Relaxed structures: Cs2KRbTe6

In Cs2KRbTe6, a fraction x of the Te atoms was replaced by Se. Every composition used one cell of 10 atoms with 6 of these sites, and the atoms and the lattice relaxed.

Cs2KRbTe6 (Cm), relaxed in optPBE-vdW (VASP):
{"group": "Cm", "cell": {"a": 11.717, "b": 8.763, "c": 8.495, "beta": 90.0}, "sites": [["Cs", "2a", 0.0786, 0, 0.0078], ["Cs", "2a", 0.4225, 0.5, 0.506], ["K", "2a", 0.0956, 0.5, 0.7186], ["Rb", "2a", 0.4043, 0, 0.2187], ["Te", "2a", 0.2157, 0.5, 0.1468], ["Te", "2a", 0.2856, 0, 0.6461], ["Te", "4b", 0.1645, 0.2571, 0.3606], ["Te", "4b", 0.3343, 0.2469, 0.8558]]}

Cs2KRbTe4Se2 (Cm), relaxed in PBEsol (VASP):
{"group": "Cm", "cell": {"a": 11.842, "b": 8.173, "c": 7.98, "beta": 90.09}, "sites": [["Cs", "2a", 0.0852, 0, 0.0136], ["Cs", "2a", 0.4155, 0.5, 0.5155], ["K", "2a", 0.0887, 0.5, 0.2757], ["Rb", "2a", 0.4126, 0, 0.7731], ["Se", "2a", 0.2047, 0.5, 0.8388], ["Se", "2a", 0.2962, 0, 0.3395], ["Te", "4b", 0.1699, 0.2487, 0.6396], ["Te", "4b", 0.3287, 0.2549, 0.144]]}

Cs2KRbTe4Se2 (Cm), relaxed in r2SCAN (VASP):
{"group": "Cm", "cell": {"a": 11.698, "b": 8.623, "c": 8.352, "beta": 90.23}, "sites": [["Cs", "2a", 0.0802, 0, 0.0071], ["Cs", "2a", 0.4205, 0.5, 0.5087], ["K", "2a", 0.0939, 0.5, 0.2729], ["Rb", "2a", 0.4051, 0, 0.7713], ["Se", "2a", 0.2032, 0.5, 0.8323], ["Se", "2a", 0.2989, 0, 0.3356], ["Te", "4b", 0.1646, 0.264, 0.646], ["Te", "4b", 0.3345, 0.2386, 0.1517]]}

Cs2KRbTe4Se2 (Cm), relaxed in optPBE-vdW (VASP):
{"group": "Cm", "cell": {"a": 11.737, "b": 8.624, "c": 8.302, "beta": 90.2}, "sites": [["Cs", "2a", 0.0805, 0, 0.0064], ["Cs", "2a", 0.4203, 0.5, 0.5085], ["K", "2a", 0.093, 0.5, 0.2727], ["Rb", "2a", 0.4063, 0, 0.7721], ["Se", "2a", 0.2047, 0.5, 0.8375], ["Se", "2a", 0.2972, 0, 0.3396], ["Te", "4b", 0.165, 0.2608, 0.6438], ["Te", "4b", 0.3341, 0.2425, 0.1494]]}

Cs2KRbTe2Se4 (Cm), relaxed in PBEsol (VASP):
{"group": "Cm", "cell": {"a": 11.167, "b": 7.878, "c": 7.876, "beta": 90.25}, "sites": [["Cs", "2a", 0.0737, 0, 0.0132], ["Cs", "2a", 0.4274, 0.5, 0.5129], ["K", "2a", 0.1003, 0.5, 0.7069], ["Rb", "2a", 0.4029, 0, 0.2107], ["Se", "4b", 0.1705, 0.2554, 0.3608], ["Se", "4b", 0.3271, 0.2486, 0.8576], ["Te", "2a", 0.22, 0.5, 0.1481], ["Te", "2a", 0.2804, 0, 0.6481]]}

Cs2KRbTe2Se4 (Cm), relaxed in r2SCAN (VASP):
{"group": "Cm", "cell": {"a": 11.195, "b": 8.173, "c": 8.186, "beta": 90.16}, "sites": [["Cs", "2a", 0.0717, 0, 0.0119], ["Cs", "2a", 0.4295, 0.5, 0.5122], ["K", "2a", 0.1048, 0.5, 0.7128], ["Rb", "2a", 0.3964, 0, 0.2144], ["Se", "4b", 0.1647, 0.264, 0.3543], ["Se", "4b", 0.3333, 0.2395, 0.8504], ["Te", "2a", 0.2145, 0.5, 0.1588], ["Te", "2a", 0.287, 0, 0.6572]]}

Cs2KRbTe2Se4 (Cm), relaxed in optPBE-vdW (VASP):
{"group": "Cm", "cell": {"a": 11.251, "b": 8.19, "c": 8.173, "beta": 90.15}, "sites": [["Cs", "2a", 0.073, 0, 0.013], ["Cs", "2a", 0.4281, 0.5, 0.5125], ["K", "2a", 0.1031, 0.5, 0.7119], ["Rb", "2a", 0.398, 0, 0.2134], ["Se", "4b", 0.1642, 0.2613, 0.3567], ["Se", "4b", 0.3341, 0.2427, 0.8526], ["Te", "2a", 0.2159, 0.5, 0.1541], ["Te", "2a", 0.2854, 0, 0.6533]]}

Cs2KRbTeSe5 (Cm), relaxed in PBEsol (VASP):
{"group": "Cm", "cell": {"a": 11.042, "b": 7.835, "c": 7.885, "beta": 90.4}, "sites": [["Cs", "2a", 0.0718, 0, 0.0084], ["Cs", "2a", 0.4267, 0.5, 0.5082], ["K", "2a", 0.1011, 0.5, 0.719], ["Rb", "2a", 0.4069, 0, 0.2053], ["Se", "2a", 0.2152, 0.5, 0.174], ["Se", "4b", 0.1706, 0.261, 0.3567], ["Se", "4b", 0.3261, 0.2477, 0.8527], ["Te", "2a", 0.285, 0, 0.6428]]}

Cs2KRbTeSe5 (Cm), relaxed in r2SCAN (VASP):
{"group": "Cm", "cell": {"a": 11.04, "b": 8.127, "c": 8.185, "beta": 90.2}, "sites": [["Cs", "2a", 0.0693, 0, 0.0099], ["Cs", "2a", 0.4289, 0.5, 0.5071], ["K", "2a", 0.1052, 0.5, 0.723], ["Rb", "2a", 0.4012, 0, 0.2091], ["Se", "2a", 0.2112, 0.5, 0.1804], ["Se", "4b", 0.1655, 0.2707, 0.3513], ["Se", "4b", 0.3323, 0.239, 0.8466], ["Te", "2a", 0.2886, 0, 0.6513]]}

Cs2KRbTeSe5 (Cm), relaxed in optPBE-vdW (VASP):
{"group": "Cm", "cell": {"a": 11.104, "b": 8.151, "c": 8.174, "beta": 90.15}, "sites": [["Cs", "2a", 0.0702, 0, 0.0105], ["Cs", "2a", 0.4277, 0.5, 0.5078], ["K", "2a", 0.1041, 0.5, 0.7237], ["Rb", "2a", 0.4024, 0, 0.2074], ["Se", "2a", 0.2125, 0.5, 0.1762], ["Se", "4b", 0.1651, 0.2673, 0.3532], ["Se", "4b", 0.3324, 0.2418, 0.8487], ["Te", "2a", 0.288, 0, 0.6473]]}

Cs2KRbSe6 (Cm), relaxed in HSE06 (VASP):
{"group": "Cm", "cell": {"a": 10.929, "b": 8.13, "c": 8.265, "beta": 90.21}, "sites": [["Cs", "2a", 0.0714, 0, 0.9964], ["Cs", "2a", 0.4294, 0.5, 0.4957], ["K", "2a", 0.0998, 0.5, 0.2802], ["Rb", "2a", 0.3993, 0, 0.7784], ["Se", "2a", 0.21, 0.5, 0.8217], ["Se", "2a", 0.2925, 0, 0.3271], ["Se", "4b", 0.1652, 0.2734, 0.6529], ["Se", "4b", 0.3336, 0.2286, 0.1591]]}

Cs2KRbSe6 (Cm), relaxed in optPBE-vdW (VASP):
{"group": "Cm", "cell": {"a": 10.974, "b": 8.14, "c": 8.098, "beta": 90.14}, "sites": [["Cs", "2a", 0.0703, 0, 0.9945], ["Cs", "2a", 0.4307, 0.5, 0.4949], ["K", "2a", 0.099, 0.5, 0.2795], ["Rb", "2a", 0.4003, 0, 0.7794], ["Se", "2a", 0.2112, 0.5, 0.8303], ["Se", "2a", 0.2912, 0, 0.3343], ["Se", "4b", 0.1655, 0.2691, 0.6496], ["Se", "4b", 0.3332, 0.2338, 0.1556]]}
